Relaxed surfaces of Ti7Pd11In2 (P4/mmm)

Miller indices refer to the conventional cell with roughly a = 6.5 Å, c = 30.1 Å. A slab's termination, or an adsorbate's site, needn't be the most stable one. Unless it was free, the lattice is the bulk crystal's, which may come from another functional.

A (001) slab (8 In, 44 Pd and 28 Ti atoms), relaxed in r2SCAN:
80
Lattice="6.5106 0 0 0 6.5106 0 0 0 44.802" pbc="T T F"
Pd 1.624 4.884 7.696
Pd 4.887 4.884 7.696
In 0 0.083 8.943
In 3.255 0.079 8.942
In 0 3.174 8.944
In 3.255 3.177 8.94
Pd 1.631 1.629 10.653
Pd 4.879 1.629 10.653
Pd 1.627 4.883 10.687
Pd 4.884 4.883 10.687
Ti 0 3.259 12.197
Ti 3.255 3.26 12.197
Ti 0 6.508 12.192
Ti 3.255 6.506 12.197
Pd 1.625 1.624 13.433
Pd 4.886 1.624 13.433
Pd 1.623 4.887 13.465
Pd 4.888 4.887 13.465
Pd 0 0.014 15.043
Pd 3.255 0.012 15.047
Pd 0 3.243 15.047
Pd 3.255 3.245 15.016
Ti 1.631 1.631 16.409
Ti 4.88 1.631 16.409
Ti 1.629 4.881 16.386
Ti 4.881 4.881 16.386
Pd 3.255 3.264 17.729
Pd 0 3.262 17.796
Pd 0 6.505 17.788
Pd 3.255 6.504 17.796
Pd 1.7 1.7 19.46
Pd 4.81 1.7 19.46
Pd 1.701 4.81 19.47
Pd 4.81 4.81 19.47
Ti 0 0.002 20.415
Ti 3.255 0.002 20.747
Ti 0 3.254 20.746
Ti 3.255 3.254 20.856
Ti 1.418 1.419 22.401
Ti 5.092 1.419 22.401
Ti 1.418 5.092 22.401
Ti 5.092 5.092 22.401
Ti 3.255 3.257 23.946
Ti 0 3.257 24.056
Ti 3.255 6.508 24.055
Ti 0 6.509 24.387
Pd 1.701 1.7 25.332
Pd 4.81 1.7 25.332
Pd 1.7 4.81 25.342
Pd 4.81 4.81 25.342
Pd 0 0.006 27.014
Pd 3.255 0.007 27.006
Pd 0 3.249 27.006
Pd 3.255 3.246 27.074
Ti 1.629 1.629 28.416
Ti 4.881 1.629 28.416
Ti 1.631 4.88 28.393
Ti 4.88 4.88 28.393
Pd 0 3.268 29.755
Pd 3.255 3.266 29.786
Pd 0 6.496 29.759
Pd 3.255 6.499 29.755
Pd 1.623 1.623 31.337
Pd 4.888 1.623 31.337
Pd 1.625 4.886 31.369
Pd 4.886 4.886 31.369
Ti 0 0.002 32.61
Ti 3.255 0.004 32.605
Ti 0 3.252 32.605
Ti 3.255 3.25 32.605
Pd 1.627 1.628 34.115
Pd 4.884 1.628 34.115
Pd 1.631 4.882 34.149
Pd 4.879 4.882 34.149
In 0 3.337 35.858
In 3.255 3.334 35.862
In 0 6.428 35.859
In 3.255 6.432 35.86
Pd 1.624 1.627 37.107
Pd 4.887 1.627 37.107

A (001) slab with C added as an adsorbate (1 C, 8 In, 44 Pd and 28 Ti atoms), relaxed in r2SCAN with the first 70 atoms held:
81
Lattice="6.5106 0 0 0 6.5106 0 0 0 44.802" pbc="T T F"
Pd 1.624 4.884 6.446
Pd 4.887 4.884 6.446
In 0 0.083 7.693
In 3.255 0.079 7.692
In 0 3.174 7.694
In 3.255 3.177 7.69
Pd 1.631 1.629 9.403
Pd 4.879 1.629 9.403
Pd 1.627 4.883 9.437
Pd 4.884 4.883 9.437
Ti 0 3.259 10.947
Ti 3.255 3.26 10.947
Ti 0 6.508 10.942
Ti 3.255 6.506 10.947
Pd 1.625 1.624 12.183
Pd 4.886 1.624 12.183
Pd 1.623 4.887 12.215
Pd 4.888 4.887 12.215
Pd 0 0.014 13.793
Pd 3.255 0.012 13.797
Pd 0 3.243 13.797
Pd 3.255 3.245 13.766
Ti 1.629 4.881 15.136
Ti 4.881 4.881 15.136
Ti 1.631 1.631 15.159
Ti 4.88 1.631 15.159
Pd 0 3.262 16.546
Pd 3.255 3.264 16.479
Pd 0 6.505 16.538
Pd 3.255 6.504 16.546
Pd 1.7 1.7 18.21
Pd 4.81 1.7 18.21
Pd 1.701 4.81 18.22
Pd 4.81 4.81 18.22
Ti 0 0.002 19.165
Ti 3.255 0.002 19.497
Ti 0 3.254 19.496
Ti 3.255 3.254 19.606
Ti 1.418 1.419 21.151
Ti 5.092 1.419 21.151
Ti 1.418 5.092 21.151
Ti 5.092 5.092 21.151
Ti 3.255 3.257 22.696
Ti 0 3.257 22.806
Ti 3.255 6.508 22.805
Ti 0 6.509 23.137
Pd 1.701 1.7 24.082
Pd 4.81 1.7 24.082
Pd 1.7 4.81 24.092
Pd 4.81 4.81 24.092
Pd 0 0.006 25.764
Pd 3.255 0.007 25.756
Pd 0 3.249 25.756
Pd 3.255 3.246 25.824
Ti 1.631 4.88 27.143
Ti 4.88 4.88 27.143
Ti 1.629 1.629 27.166
Ti 4.881 1.629 27.166
Pd 0 3.268 28.505
Pd 3.255 3.266 28.536
Pd 0 6.496 28.509
Pd 3.255 6.499 28.505
Pd 1.623 1.623 30.087
Pd 4.888 1.623 30.087
Pd 1.625 4.886 30.119
Pd 4.886 4.886 30.119
Ti 0 0.002 31.36
Ti 3.255 0.004 31.355
Ti 0 3.252 31.355
Ti 3.255 3.25 31.355
Pd 1.58 1.628 32.88
Pd 4.93 1.628 32.88
Pd 1.698 4.881 32.887
Pd 4.813 4.881 32.887
In 0 3.4 34.523
In 0 6.363 34.521
In 3.255 3.284 34.557
In 3.255 6.481 34.551
Pd 1.421 1.625 35.878
Pd 5.089 1.625 35.878
C 3.255 1.623 36.349

A (001) slab with C added as an adsorbate (1 C, 8 In, 44 Pd and 28 Ti atoms), relaxed in r2SCAN with the first 70 atoms held:
81
Lattice="6.5106 0 0 0 6.5106 0 0 0 44.802" pbc="T T F"
Pd 1.624 4.884 6.446
Pd 4.887 4.884 6.446
In 0 0.083 7.693
In 3.255 0.079 7.692
In 0 3.174 7.694
In 3.255 3.177 7.69
Pd 1.631 1.629 9.403
Pd 4.879 1.629 9.403
Pd 1.627 4.883 9.437
Pd 4.884 4.883 9.437
Ti 0 3.259 10.947
Ti 3.255 3.26 10.947
Ti 0 6.508 10.942
Ti 3.255 6.506 10.947
Pd 1.625 1.624 12.183
Pd 4.886 1.624 12.183
Pd 1.623 4.887 12.215
Pd 4.888 4.887 12.215
Pd 0 0.014 13.793
Pd 3.255 0.012 13.797
Pd 0 3.243 13.797
Pd 3.255 3.245 13.766
Ti 1.629 4.881 15.136
Ti 4.881 4.881 15.136
Ti 1.631 1.631 15.159
Ti 4.88 1.631 15.159
Pd 0 3.262 16.546
Pd 3.255 3.264 16.479
Pd 0 6.505 16.538
Pd 3.255 6.504 16.546
Pd 1.7 1.7 18.21
Pd 4.81 1.7 18.21
Pd 1.701 4.81 18.22
Pd 4.81 4.81 18.22
Ti 0 0.002 19.165
Ti 3.255 0.002 19.497
Ti 0 3.254 19.496
Ti 3.255 3.254 19.606
Ti 1.418 1.419 21.151
Ti 5.092 1.419 21.151
Ti 1.418 5.092 21.151
Ti 5.092 5.092 21.151
Ti 3.255 3.257 22.696
Ti 0 3.257 22.806
Ti 3.255 6.508 22.805
Ti 0 6.509 23.137
Pd 1.701 1.7 24.082
Pd 4.81 1.7 24.082
Pd 1.7 4.81 24.092
Pd 4.81 4.81 24.092
Pd 0 0.006 25.764
Pd 3.255 0.007 25.756
Pd 0 3.249 25.756
Pd 3.255 3.246 25.824
Ti 1.631 4.88 27.143
Ti 4.88 4.88 27.143
Ti 1.629 1.629 27.166
Ti 4.881 1.629 27.166
Pd 0 3.268 28.505
Pd 3.255 3.266 28.536
Pd 0 6.496 28.509
Pd 3.255 6.499 28.505
Pd 1.623 1.623 30.087
Pd 4.888 1.623 30.087
Pd 1.625 4.886 30.119
Pd 4.886 4.886 30.119
Ti 0 0.002 31.36
Ti 3.255 0.004 31.355
Ti 0 3.252 31.355
Ti 3.255 3.25 31.355
Pd 1.63 4.88 32.833
Pd 1.628 1.63 32.882
Pd 4.882 1.628 32.862
Pd 4.879 4.882 32.936
In 3.265 3.301 34.64
In 6.501 3.303 34.632
In 3.26 6.462 34.643
In 6.505 6.459 34.638
C 1.628 4.874 35.02
Pd 1.622 1.632 35.923
Pd 4.889 1.628 35.924
